Relaxed crystal structures

Cu3Ta2O8 (P-1), relaxed in r2SCAN+U:
{"group": "P-1", "cell": {"a": 5.201, "b": 5.459, "c": 6.011, "alpha": 73.66, "beta": 83.15, "gamma": 66.27}, "sites": [["Cu", "1a", 0, 0, 0], ["Cu", "2i", 0.4595, 0.0758, 0.2354], ["Ta", "2i", 0.2244, 0.5335, 0.6511], ["O", "2i", 0.171, 0.314, 0.4037], ["O", "2i", 0.2398, 0.2022, 0.9], ["O", "2i", 0.2627, 0.7426, 0.8317], ["O", "2i", 0.3634, 0.7373, 0.3695]]}

Au3V2O8 (P-1), relaxed in r2SCAN+U:
{"group": "P-1", "cell": {"a": 4.945, "b": 5.702, "c": 7.864, "alpha": 61.87, "beta": 84.18, "gamma": 70.19}, "sites": [["Au", "1a", 0, 0, 0], ["Au", "2i", 0.4264, 0.1096, 0.2829], ["V", "2i", 0.2668, 0.5126, 0.6486], ["O", "2i", 0.0984, 0.3306, 0.3772], ["O", "2i", 0.2583, 0.1425, 0.7952], ["O", "2i", 0.394, 0.5794, 0.8059], ["O", "2i", 0.349, 0.736, 0.4049]]}

Cu3V2O8 (P-1), relaxed in r2SCAN+U:
{"group": "P-1", "cell": {"a": 5.021, "b": 5.409, "c": 5.945, "alpha": 69.23, "beta": 82.16, "gamma": 65.88}, "sites": [["Cu", "1a", 0, 0, 0], ["Cu", "2i", 0.4522, 0.0598, 0.2407], ["V", "2i", 0.2215, 0.5646, 0.6558], ["O", "2i", 0.1447, 0.2943, 0.391], ["O", "2i", 0.2408, 0.2122, 0.883], ["O", "2i", 0.2723, 0.7385, 0.8245], ["O", "2i", 0.3441, 0.7243, 0.3614]]}

Ag3V2O8 (P-1), relaxed in r2SCAN+U:
{"group": "P-1", "cell": {"a": 5.383, "b": 5.723, "c": 6.664, "alpha": 62.37, "beta": 85.85, "gamma": 73.75}, "sites": [["Ag", "1a", 0, 0, 0], ["Ag", "2i", 0.4787, -0.0012, 0.2766], ["V", "2i", 0.1393, 0.6222, 0.6928], ["O", "2i", 0.1867, 0.2923, 0.3284], ["O", "2i", 0.2511, 0.2571, 0.841], ["O", "2i", 0.2422, 0.7667, 0.8411], ["O", "2i", 0.2457, 0.7336, 0.4285]]}

Cd3V2O8 (C2/m), relaxed in r2SCAN+U:
{"group": "C2/m", "cell": {"a": 10.235, "b": 6.5, "c": 5.538, "beta": 111.21}, "sites": [["Cd", "2a", 0, 0, 0], ["Cd", "4h", 0, 0.2682, 0.5], ["V", "4i", 0.3127, 0, 0.8678], ["O", "4i", 0.1252, 0, 0.7408], ["O", "4i", 0.368, 0, 0.1973], ["O", "8j", 0.1279, 0.2846, 0.2338]]}

Zn3V2O8 (C2/m), relaxed in r2SCAN+U:
{"group": "C2/m", "cell": {"a": 9.953, "b": 5.993, "c": 5.098, "beta": 110.39}, "sites": [["Zn", "2a", 0, 0, 0], ["Zn", "4h", 0, 0.2615, 0.5], ["V", "4i", 0.3124, 0, 0.8648], ["O", "4i", 0.1196, 0, 0.7431], ["O", "4i", 0.3761, 0, 0.2215], ["O", "8j", 0.1237, 0.2675, 0.2433]]}
